Relaxed structures from a DFT study of B at the coincidence interface of Mo(110) with TiN(001)

They can include metastable forms and reference structures, such as a clean host or a free molecule. Learned potentials proposed many of the starting structures, and made any amorphous part.

A slab (BMo70N40Ti40), relaxed in r2SCAN with the first 32 atoms held:
151
Lattice="8.1857 0 0 1.819 10.29 0 0 0 33.25" pbc="T T F"
N 4.089 0.005 12.863
N 6.086 2.062 12.922
N 3.911 8.238 12.922
N 8.182 0.005 13.041
Ti 6.168 0.064 13.035
Ti 4.034 2.011 12.991
Ti 6.02 4.098 13.034
Ti 3.977 6.202 13.034
Ti 5.963 8.289 12.991
Ti 3.829 10.236 13.035
N 2.019 2.01 13.082
Ti 8.172 2.113 13.133
N 4.009 4.092 13.115
N 8.086 4.113 13.121
Ti 1.993 4.152 13.093
Ti 8.005 6.148 13.093
N 1.911 6.187 13.121
N 5.988 6.208 13.115
Ti 1.825 8.187 13.133
N 7.979 8.29 13.082
Mo 4.084 3.924 15.32
Mo 5.913 6.376 15.32
Mo 2.296 1.404 15.428
Mo 7.701 8.896 15.428
Mo 7.676 1.217 15.636
Mo 5.024 1.285 15.592
Mo 6.889 3.854 15.612
Mo 3.108 6.446 15.612
Mo 4.973 9.015 15.592
Mo 2.321 9.083 15.636
Mo 1.295 3.851 15.683
Mo 8.702 6.449 15.683
N 2.042 0.005 6.498
N 6.136 0.005 6.498
N 4.043 2.067 6.505
N 8.138 2.067 6.509
N 1.952 4.123 6.532
N 6.045 4.124 6.524
N 3.952 6.176 6.524
N 8.045 6.177 6.532
N 1.859 8.233 6.509
N 5.954 8.233 6.505
Ti 4.089 0.005 6.669
Ti 8.182 0.005 6.69
Ti 1.997 2.068 6.703
Ti 6.091 2.07 6.685
Ti 3.998 4.124 6.713
Ti 8.091 4.125 6.714
Ti 1.906 6.175 6.714
Ti 5.999 6.175 6.713
Ti 3.906 8.231 6.685
Ti 8 8.232 6.703
Ti 2.038 0.005 8.713
N 4.089 0.005 8.677
Ti 6.14 0.005 8.713
N 8.182 0.005 8.716
N 1.997 2.065 8.735
Ti 4.042 2.066 8.722
N 6.092 2.065 8.701
Ti 8.14 2.064 8.722
Ti 1.952 4.121 8.746
Ti 6.044 4.125 8.739
N 8.091 4.122 8.747
N 1.906 6.178 8.747
Ti 3.953 6.175 8.739
Ti 8.045 6.179 8.746
Ti 1.857 8.236 8.722
N 3.905 8.235 8.701
Ti 5.955 8.234 8.722
N 8 8.235 8.735
N 3.998 4.122 8.752
N 5.999 6.178 8.752
Ti 4.089 0.005 10.831
Ti 6.102 2.06 10.843
Ti 3.895 8.24 10.843
N 2.038 0.005 10.872
N 6.14 0.005 10.872
Ti 8.182 0.005 10.862
Ti 1.989 2.057 10.879
N 4.042 2.064 10.872
N 8.141 2.062 10.904
N 1.95 4.12 10.932
Ti 3.994 4.117 10.909
N 6.046 4.124 10.903
Ti 8.098 4.114 10.886
Ti 1.899 6.186 10.885
N 3.951 6.176 10.903
Ti 6.003 6.183 10.908
N 8.047 6.18 10.932
N 1.856 8.238 10.904
N 5.955 8.236 10.872
Ti 8.008 8.243 10.88
Mo 4.092 0.008 17.675
Mo 3.179 2.607 17.73
Mo 5.884 2.585 17.713
Mo 5.002 5.152 17.712
Mo 4.119 7.721 17.717
Mo 6.823 7.699 17.725
Mo 1.369 0.048 17.774
Mo 0.461 2.556 17.789
Mo 2.304 5.144 17.769
Mo 7.7 5.16 17.769
Mo 9.54 7.749 17.791
Mo 8.633 10.256 17.777
Mo 2.294 1.292 19.971
Mo 5.004 1.296 19.974
Mo 7.715 1.297 19.983
Mo 1.357 3.869 19.986
Mo 4.105 3.864 19.969
Mo 6.818 3.867 19.977
Mo 3.187 6.434 19.97
Mo 5.911 6.438 19.976
Mo 8.645 6.443 19.98
Mo 2.287 9.011 19.986
Mo 5.003 9.005 19.963
Mo 7.709 9.019 19.973
Mo 1.362 0.005 22.193
Mo 4.105 0.02 22.21
Mo 6.828 0.011 22.214
Mo 0.458 2.582 22.211
Mo 3.188 2.591 22.192
Mo 5.913 2.58 22.218
Mo 7.722 5.142 22.22
Mo 2.283 5.158 22.209
Mo 5.003 5.151 22.209
Mo 4.105 7.731 22.192
Mo 6.825 7.728 22.206
Mo 9.543 7.725 22.204
Mo 2.265 1.295 24.382
Mo 1.366 3.876 24.443
Mo 3.189 6.439 24.445
Mo 5.915 6.433 24.446
Mo 8.641 6.447 24.446
Mo 2.297 9.008 24.423
Mo 5.007 9.015 24.437
Mo 4.984 1.291 24.457
Mo 7.71 1.3 24.467
Mo 4.122 3.839 24.451
Mo 6.829 3.851 24.47
Mo 7.72 9.027 24.479
B 3.676 0.313 26.06
Mo 1.39 0.005 26.542
Mo 0.595 2.544 26.547
Mo 3.091 2.513 26.507
Mo 5.008 5.194 26.529
Mo 7.754 5.232 26.536
Mo 4.106 7.684 26.546
Mo 6.823 7.701 26.533
Mo 8.753 10.178 26.537
Mo 2.315 5.156 26.552
Mo 9.548 7.793 26.578

A slab (Mo70N40Ti40), relaxed in r2SCAN with the first 32 atoms held:
150
Lattice="8.1857 0 0 1.819 10.29 0 0 0 33.25" pbc="T T F"
N 4.089 0.005 12.863
N 6.086 2.062 12.922
N 3.911 8.238 12.922
N 8.182 0.005 13.041
Ti 6.168 0.064 13.035
Ti 4.034 2.011 12.991
Ti 6.02 4.098 13.034
Ti 3.977 6.202 13.034
Ti 5.963 8.289 12.991
Ti 3.829 10.236 13.035
N 2.019 2.01 13.082
Ti 8.172 2.113 13.133
N 4.009 4.092 13.115
N 8.086 4.113 13.121
Ti 1.993 4.152 13.093
Ti 8.005 6.148 13.093
N 1.911 6.187 13.121
N 5.988 6.208 13.115
Ti 1.825 8.187 13.133
N 7.979 8.29 13.082
Mo 4.084 3.924 15.32
Mo 5.913 6.376 15.32
Mo 2.296 1.404 15.428
Mo 7.701 8.896 15.428
Mo 7.676 1.217 15.636
Mo 5.024 1.285 15.592
Mo 6.889 3.854 15.612
Mo 3.108 6.446 15.612
Mo 4.973 9.015 15.592
Mo 2.321 9.083 15.636
Mo 1.295 3.851 15.683
Mo 8.702 6.449 15.683
N 2.042 0.005 6.498
N 6.136 0.005 6.498
N 4.043 2.067 6.505
N 8.138 2.067 6.509
N 1.952 4.123 6.532
N 6.045 4.124 6.524
N 3.952 6.176 6.524
N 8.045 6.177 6.532
N 1.859 8.233 6.51
N 5.954 8.233 6.505
Ti 4.089 0.005 6.669
Ti 8.182 0.005 6.69
Ti 1.997 2.068 6.703
Ti 6.091 2.07 6.685
Ti 3.998 4.124 6.713
Ti 8.091 4.125 6.714
Ti 1.906 6.175 6.714
Ti 5.999 6.175 6.713
Ti 3.906 8.23 6.686
Ti 8 8.232 6.703
Ti 2.038 0.005 8.713
N 4.089 0.005 8.677
Ti 6.14 0.005 8.713
N 8.182 0.005 8.716
N 1.996 2.065 8.735
Ti 4.042 2.066 8.722
N 6.092 2.065 8.701
Ti 8.14 2.064 8.722
Ti 1.952 4.12 8.746
Ti 6.044 4.125 8.739
N 8.091 4.122 8.747
N 1.905 6.178 8.747
Ti 3.953 6.175 8.739
Ti 8.045 6.179 8.746
Ti 1.857 8.236 8.722
N 3.905 8.235 8.701
Ti 5.955 8.234 8.722
N 8 8.235 8.735
N 3.998 4.122 8.752
N 5.999 6.178 8.752
Ti 4.09 0.005 10.831
Ti 6.102 2.06 10.843
Ti 3.895 8.241 10.843
N 2.038 0.005 10.872
N 6.14 0.005 10.872
Ti 8.181 0.005 10.861
Ti 1.989 2.056 10.88
N 4.041 2.064 10.872
N 8.141 2.062 10.905
N 1.95 4.12 10.932
Ti 3.994 4.117 10.909
N 6.046 4.124 10.903
Ti 8.098 4.113 10.886
Ti 1.9 6.186 10.885
N 3.95 6.176 10.903
Ti 6.003 6.183 10.908
N 8.046 6.18 10.932
N 1.856 8.238 10.904
N 5.955 8.236 10.872
Ti 8.009 8.243 10.879
Mo 4.088 0.006 17.675
Mo 3.175 2.603 17.732
Mo 5.88 2.582 17.711
Mo 4.999 5.15 17.711
Mo 4.115 7.719 17.714
Mo 6.819 7.697 17.725
Mo 1.365 0.046 17.775
Mo 0.458 2.551 17.787
Mo 2.301 5.142 17.77
Mo 7.696 5.156 17.77
Mo 9.536 7.748 17.789
Mo 8.629 10.255 17.779
Mo 2.288 1.288 19.975
Mo 4.993 1.293 19.979
Mo 7.707 1.294 19.987
Mo 1.351 3.865 19.986
Mo 4.101 3.855 19.972
Mo 6.813 3.863 19.975
Mo 3.181 6.432 19.966
Mo 5.898 6.437 19.971
Mo 8.636 6.441 19.975
Mo 2.287 9.005 19.983
Mo 4.998 9.007 19.969
Mo 7.703 9.016 19.97
Mo 1.361 0.01 22.207
Mo 4.097 0.017 22.23
Mo 6.827 0 22.201
Mo 3.167 2.584 22.2
Mo 5.891 2.563 22.232
Mo 8.634 2.572 22.21
Mo 4.991 5.145 22.203
Mo 7.706 5.136 22.205
Mo 2.271 5.15 22.192
Mo 4.102 7.735 22.203
Mo 6.819 7.727 22.203
Mo 9.54 7.72 22.193
Mo 2.283 1.28 24.442
Mo 4.995 1.291 24.413
Mo 7.707 1.3 24.442
Mo 4.101 3.849 24.446
Mo 1.342 3.869 24.408
Mo 3.181 6.438 24.428
Mo 5.904 6.435 24.435
Mo 8.629 6.434 24.428
Mo 2.282 9 24.406
Mo 7.706 9.021 24.445
Mo 6.805 3.858 24.46
Mo 5.005 9.016 24.459
Mo 4.988 5.187 26.524
Mo 7.736 5.218 26.517
Mo 4.073 7.652 26.517
Mo 6.82 7.685 26.521
Mo 1.251 0.024 26.569
Mo 0.556 2.557 26.571
Mo 2.965 2.714 26.587
Mo 2.292 5.109 26.567
Mo 9.517 7.763 26.566
Mo 8.845 10.158 26.584

A slab (BMo70N40Ti40), relaxed in r2SCAN with the first 32 atoms held:
151
Lattice="8.1857 0 0 1.819 10.29 0 0 0 33.25" pbc="T T F"
N 4.089 0.005 12.863
N 6.086 2.062 12.922
N 3.911 8.238 12.922
N 8.182 0.005 13.041
Ti 6.168 0.064 13.035
Ti 4.034 2.011 12.991
Ti 6.02 4.098 13.034
Ti 3.977 6.202 13.034
Ti 5.963 8.289 12.991
Ti 3.829 10.236 13.035
N 2.019 2.01 13.082
Ti 8.172 2.113 13.133
N 4.009 4.092 13.115
N 8.086 4.113 13.121
Ti 1.993 4.152 13.093
Ti 8.005 6.148 13.093
N 1.911 6.187 13.121
N 5.988 6.208 13.115
Ti 1.825 8.187 13.133
N 7.979 8.29 13.082
Mo 4.084 3.924 15.32
Mo 5.913 6.376 15.32
Mo 2.296 1.404 15.428
Mo 7.701 8.896 15.428
Mo 7.676 1.217 15.636
Mo 5.024 1.285 15.592
Mo 6.889 3.854 15.612
Mo 3.108 6.446 15.612
Mo 4.973 9.015 15.592
Mo 2.321 9.083 15.636
Mo 1.295 3.851 15.683
Mo 8.702 6.449 15.683
B 2.038 0.015 5.303
N 6.136 0.007 6.472
N 4.049 2.08 6.548
N 1.95 4.127 6.52
N 6.044 4.126 6.532
N 3.953 6.176 6.512
N 8.045 6.18 6.54
N 5.964 8.219 6.549
Ti 4.126 0.005 6.56
Ti 8.146 0.013 6.568
Ti 1.989 2.109 6.591
N 8.127 2.084 6.555
N 1.853 8.223 6.551
Ti 3.912 8.192 6.588
N 2.042 0.007 6.709
Ti 6.09 2.08 6.69
Ti 4.004 4.13 6.714
Ti 8.084 4.132 6.716
Ti 1.9 6.173 6.716
Ti 6.004 6.174 6.714
Ti 8 8.226 6.706
Ti 2.041 0.007 8.645
N 4.092 0.008 8.657
Ti 6.14 0.007 8.716
N 8.18 0.007 8.691
N 1.996 2.068 8.711
Ti 4.035 2.06 8.721
N 6.092 2.066 8.699
Ti 8.146 2.057 8.73
Ti 1.956 4.123 8.748
Ti 6.041 4.125 8.747
N 8.091 4.121 8.745
N 1.905 6.183 8.747
Ti 3.948 6.176 8.741
N 5.999 6.182 8.749
Ti 1.865 8.244 8.72
N 3.905 8.234 8.681
Ti 5.948 8.245 8.727
N 8.001 8.237 8.731
N 3.998 4.119 8.75
Ti 8.047 6.18 8.754
Ti 4.089 0.005 10.847
Ti 6.1 2.055 10.833
N 2.036 0.006 10.861
N 6.139 0.006 10.859
Ti 8.181 0.006 10.901
Ti 1.988 2.054 10.92
N 4.038 2.063 10.875
N 8.142 2.06 10.911
N 1.951 4.115 10.927
Ti 3.994 4.118 10.894
N 6.047 4.124 10.904
Ti 8.097 4.111 10.877
Ti 1.899 6.188 10.876
N 3.95 6.182 10.899
Ti 6.003 6.187 10.903
N 8.046 6.182 10.933
N 1.857 8.241 10.912
Ti 3.894 8.245 10.866
N 5.952 8.24 10.875
Ti 8.008 8.251 10.863
Mo 4.088 0.005 17.676
Mo 3.176 2.601 17.726
Mo 5.878 2.579 17.71
Mo 4.998 5.15 17.709
Mo 4.117 7.721 17.712
Mo 6.82 7.7 17.727
Mo 1.366 0.045 17.777
Mo 0.459 2.551 17.789
Mo 2.303 5.144 17.767
Mo 7.693 5.157 17.766
Mo 9.537 7.75 17.788
Mo 8.629 10.256 17.777
Mo 2.293 1.282 19.977
Mo 4.993 1.295 19.977
Mo 7.705 1.291 19.985
Mo 1.356 3.858 19.975
Mo 4.101 3.861 19.971
Mo 6.816 3.866 19.972
Mo 3.18 6.436 19.972
Mo 5.895 6.441 19.971
Mo 8.639 6.445 19.974
Mo 2.289 9.012 19.985
Mo 5.002 9.007 19.978
Mo 7.702 9.02 19.976
Mo 1.354 0.012 22.209
Mo 4.088 0.007 22.249
Mo 6.822 0.002 22.208
Mo 0.46 2.579 22.198
Mo 3.173 2.586 22.209
Mo 5.882 2.558 22.21
Mo 7.717 5.14 22.183
Mo 2.276 5.163 22.183
Mo 4.997 5.152 22.195
Mo 4.112 7.746 22.21
Mo 6.821 7.717 22.209
Mo 9.534 7.724 22.198
Mo 2.281 1.274 24.448
Mo 7.691 1.316 24.428
Mo 1.337 3.869 24.418
Mo 4.104 3.858 24.436
Mo 6.823 3.878 24.383
Mo 3.171 6.427 24.382
Mo 5.89 6.446 24.436
Mo 8.657 6.436 24.418
Mo 2.304 8.989 24.428
Mo 7.714 9.03 24.447
Mo 4.99 1.315 24.472
Mo 5.005 8.989 24.472
Mo 3.042 2.58 26.509
Mo 8.609 2.617 26.514
Mo 1.387 7.687 26.515
Mo 6.953 7.726 26.508
Mo 1.165 0.109 26.577
Mo 2.332 5.091 26.559
Mo 7.663 5.214 26.559
Mo 8.832 10.193 26.577
Mo 5.406 4.02 26.749
Mo 4.587 6.29 26.748

A slab (BMo69N40Ti40), relaxed in r2SCAN with the first 32 atoms held:
150
Lattice="8.1857 0 0 1.819 10.29 0 0 0 33.25" pbc="T T F"
N 4.089 0.005 12.863
N 6.086 2.062 12.922
N 3.911 8.238 12.922
N 8.182 0.005 13.041
Ti 6.168 0.064 13.035
Ti 4.034 2.011 12.991
Ti 6.02 4.098 13.034
Ti 3.977 6.202 13.034
Ti 5.963 8.289 12.991
Ti 3.829 10.236 13.035
N 2.019 2.01 13.082
Ti 8.172 2.113 13.133
N 4.009 4.092 13.115
N 8.086 4.113 13.121
Ti 1.993 4.152 13.093
Ti 8.005 6.148 13.093
N 1.911 6.187 13.121
N 5.988 6.208 13.115
Ti 1.825 8.187 13.133
N 7.979 8.29 13.082
Mo 4.084 3.924 15.32
Mo 5.913 6.376 15.32
Mo 2.296 1.404 15.428
Mo 7.701 8.896 15.428
Mo 7.676 1.217 15.636
Mo 5.024 1.285 15.592
Mo 6.889 3.854 15.612
Mo 3.108 6.446 15.612
Mo 4.973 9.015 15.592
Mo 2.321 9.083 15.636
Mo 1.295 3.851 15.683
Mo 8.702 6.449 15.683
N 2.042 0.005 6.498
N 6.136 0.005 6.498
N 4.043 2.067 6.505
N 8.138 2.067 6.509
N 1.952 4.123 6.532
N 6.045 4.124 6.524
N 3.952 6.176 6.524
N 8.045 6.177 6.532
N 1.859 8.233 6.509
N 5.954 8.233 6.505
Ti 4.089 0.005 6.669
Ti 8.182 0.005 6.69
Ti 1.997 2.068 6.702
Ti 6.091 2.07 6.685
Ti 3.998 4.125 6.712
Ti 8.091 4.125 6.714
Ti 1.906 6.175 6.714
Ti 5.999 6.176 6.712
Ti 3.906 8.231 6.685
Ti 8 8.232 6.702
Ti 2.038 0.005 8.713
N 4.089 0.005 8.676
Ti 6.14 0.005 8.713
N 8.182 0.005 8.716
N 1.997 2.065 8.735
Ti 4.042 2.066 8.722
N 6.092 2.065 8.701
Ti 8.14 2.064 8.722
Ti 1.952 4.121 8.746
Ti 6.044 4.125 8.739
N 8.092 4.122 8.747
N 1.906 6.178 8.747
Ti 3.953 6.175 8.739
Ti 8.045 6.179 8.746
Ti 1.857 8.236 8.722
N 3.905 8.235 8.701
Ti 5.955 8.234 8.722
N 8.001 8.235 8.735
N 3.998 4.122 8.751
N 6 6.178 8.751
Ti 4.089 0.005 10.83
Ti 6.102 2.06 10.843
Ti 3.895 8.24 10.843
N 2.038 0.005 10.871
N 6.14 0.005 10.872
Ti 8.182 0.005 10.861
Ti 1.989 2.057 10.879
N 4.042 2.064 10.872
N 8.141 2.062 10.904
N 1.95 4.12 10.932
Ti 3.994 4.117 10.909
N 6.047 4.125 10.903
Ti 8.098 4.114 10.885
Ti 1.9 6.187 10.885
N 3.951 6.176 10.903
Ti 6.003 6.183 10.908
N 8.047 6.18 10.932
N 1.856 8.238 10.904
N 5.956 8.236 10.872
Ti 8.008 8.243 10.879
Mo 4.087 0.005 17.674
Mo 3.178 2.602 17.731
Mo 5.881 2.579 17.713
Mo 4.998 5.148 17.712
Mo 4.116 7.718 17.714
Mo 6.82 7.697 17.727
Mo 1.365 0.047 17.774
Mo 0.46 2.552 17.79
Mo 2.301 5.141 17.768
Mo 7.693 5.154 17.77
Mo 9.538 7.747 17.79
Mo 8.63 10.255 17.781
Mo 2.291 1.28 19.979
Mo 4.995 1.295 19.981
Mo 7.709 1.291 19.991
Mo 1.354 3.857 19.983
Mo 4.099 3.855 19.974
Mo 6.813 3.861 19.979
Mo 3.183 6.429 19.973
Mo 5.897 6.434 19.97
Mo 8.641 6.436 19.976
Mo 2.288 9.005 19.982
Mo 4.998 9.006 19.97
Mo 7.699 9.02 19.968
Mo 1.365 0.012 22.203
Mo 4.097 0.01 22.24
Mo 0.455 2.572 22.212
Mo 3.167 2.58 22.215
Mo 5.887 2.555 22.228
Mo 2.269 5.148 22.199
Mo 4.988 5.133 22.207
Mo 7.71 5.134 22.196
Mo 4.111 7.738 22.194
Mo 6.82 7.727 22.189
Mo 9.533 7.729 22.179
Mo 8.649 10.289 22.203
Mo 4.993 1.278 24.414
Mo 7.72 1.284 24.442
Mo 1.337 3.88 24.413
Mo 5.885 6.438 24.389
Mo 8.619 6.43 24.43
Mo 3.146 6.455 24.376
Mo 2.301 8.98 24.411
Mo 7.715 9.021 24.436
Mo 2.304 1.28 24.455
Mo 6.814 3.83 24.467
Mo 4.102 3.866 24.497
Mo 4.998 8.995 24.491
B 5.524 4.715 26.07
Mo 2.192 5.16 26.545
Mo 7.648 5.28 26.524
Mo 1.369 7.727 26.545
Mo 6.858 7.797 26.466
Mo 1.24 0 26.554
Mo 0.596 2.55 26.555
Mo 2.99 2.686 26.567
Mo 4.495 6.473 26.639
Mo 8.892 10.145 26.601

A slab (Mo70N40Ti40), relaxed in r2SCAN with the first 32 atoms held:
150
Lattice="8.1857 0 0 1.819 10.29 0 0 0 33.25" pbc="T T F"
N 4.089 0.005 12.863
N 6.086 2.062 12.922
N 3.911 8.238 12.922
N 8.182 0.005 13.041
Ti 6.168 0.064 13.035
Ti 4.034 2.011 12.991
Ti 6.02 4.098 13.034
Ti 3.977 6.202 13.034
Ti 5.963 8.289 12.991
Ti 3.829 10.236 13.035
N 2.019 2.01 13.082
Ti 8.172 2.113 13.133
N 4.009 4.092 13.115
N 8.086 4.113 13.121
Ti 1.993 4.152 13.093
Ti 8.005 6.148 13.093
N 1.911 6.187 13.121
N 5.988 6.208 13.115
Ti 1.825 8.187 13.133
N 7.979 8.29 13.082
Mo 4.084 3.924 15.32
Mo 5.913 6.376 15.32
Mo 2.296 1.404 15.428
Mo 7.701 8.896 15.428
Mo 7.676 1.217 15.636
Mo 5.024 1.285 15.592
Mo 6.889 3.854 15.612
Mo 3.108 6.446 15.612
Mo 4.973 9.015 15.592
Mo 2.321 9.083 15.636
Mo 1.295 3.851 15.683
Mo 8.702 6.449 15.683
N 2.042 0.005 6.499
N 6.136 0.005 6.499
N 4.043 2.067 6.505
N 8.138 2.067 6.509
N 1.952 4.123 6.532
N 6.045 4.124 6.524
N 3.952 6.176 6.524
N 8.045 6.177 6.532
N 1.859 8.233 6.509
N 5.954 8.233 6.505
Ti 4.089 0.005 6.67
Ti 8.182 0.005 6.69
Ti 1.997 2.068 6.703
Ti 6.091 2.07 6.686
Ti 3.998 4.125 6.713
Ti 8.091 4.125 6.714
Ti 1.906 6.175 6.714
Ti 5.999 6.176 6.713
Ti 3.906 8.231 6.686
Ti 8 8.232 6.703
Ti 2.038 0.005 8.714
N 4.089 0.005 8.677
Ti 6.14 0.005 8.714
N 8.182 0.005 8.716
N 1.997 2.065 8.735
Ti 4.042 2.066 8.723
N 6.092 2.065 8.701
Ti 8.14 2.064 8.722
Ti 1.952 4.121 8.746
Ti 6.044 4.125 8.739
N 8.092 4.122 8.747
N 1.906 6.178 8.747
Ti 3.953 6.175 8.739
Ti 8.045 6.179 8.746
Ti 1.857 8.236 8.722
N 3.905 8.235 8.701
Ti 5.955 8.234 8.722
N 8.001 8.235 8.735
N 3.998 4.122 8.752
N 6 6.178 8.752
Ti 4.089 0.005 10.83
Ti 6.102 2.06 10.843
Ti 3.895 8.24 10.843
N 2.038 0.005 10.872
N 6.14 0.005 10.872
Ti 8.182 0.005 10.861
Ti 1.989 2.057 10.879
N 4.042 2.064 10.872
N 8.141 2.062 10.905
N 1.951 4.12 10.932
Ti 3.994 4.117 10.909
N 6.046 4.125 10.903
Ti 8.098 4.113 10.885
Ti 1.9 6.187 10.885
N 3.951 6.176 10.903
Ti 6.003 6.183 10.909
N 8.047 6.18 10.932
N 1.856 8.238 10.905
N 5.956 8.236 10.872
Ti 8.008 8.243 10.879
Mo 4.089 0.005 17.677
Mo 3.176 2.6 17.727
Mo 5.879 2.58 17.711
Mo 4.998 5.15 17.711
Mo 4.118 7.721 17.711
Mo 6.82 7.701 17.727
Mo 1.367 0.045 17.778
Mo 0.459 2.551 17.789
Mo 2.303 5.144 17.767
Mo 7.693 5.157 17.767
Mo 9.537 7.749 17.789
Mo 8.63 10.256 17.779
Mo 2.294 1.281 19.977
Mo 4.994 1.295 19.978
Mo 7.707 1.29 19.986
Mo 1.357 3.857 19.975
Mo 4.101 3.86 19.971
Mo 6.817 3.865 19.973
Mo 3.18 6.435 19.973
Mo 5.895 6.441 19.971
Mo 8.64 6.444 19.975
Mo 2.29 9.011 19.986
Mo 5.003 9.006 19.978
Mo 7.703 9.02 19.977
Mo 1.355 0.011 22.209
Mo 4.089 0.005 22.25
Mo 6.823 0 22.209
Mo 0.462 2.578 22.199
Mo 3.175 2.585 22.21
Mo 5.883 2.557 22.211
Mo 7.719 5.139 22.184
Mo 2.278 5.162 22.183
Mo 4.998 5.15 22.194
Mo 4.113 7.744 22.21
Mo 6.822 7.716 22.209
Mo 9.535 7.723 22.198
Mo 2.282 1.272 24.448
Mo 7.692 1.314 24.429
Mo 1.339 3.867 24.418
Mo 4.105 3.856 24.436
Mo 6.825 3.877 24.383
Mo 3.172 6.425 24.382
Mo 5.891 6.444 24.437
Mo 8.658 6.434 24.418
Mo 2.305 8.987 24.428
Mo 7.714 9.029 24.448
Mo 4.991 1.314 24.472
Mo 5.006 8.988 24.472
Mo 3.043 2.579 26.51
Mo 8.611 2.616 26.515
Mo 1.389 7.686 26.514
Mo 6.953 7.724 26.509
Mo 1.165 0.108 26.578
Mo 2.333 5.09 26.559
Mo 7.665 5.213 26.56
Mo 8.831 10.193 26.577
Mo 5.408 4.018 26.749
Mo 4.59 6.287 26.75
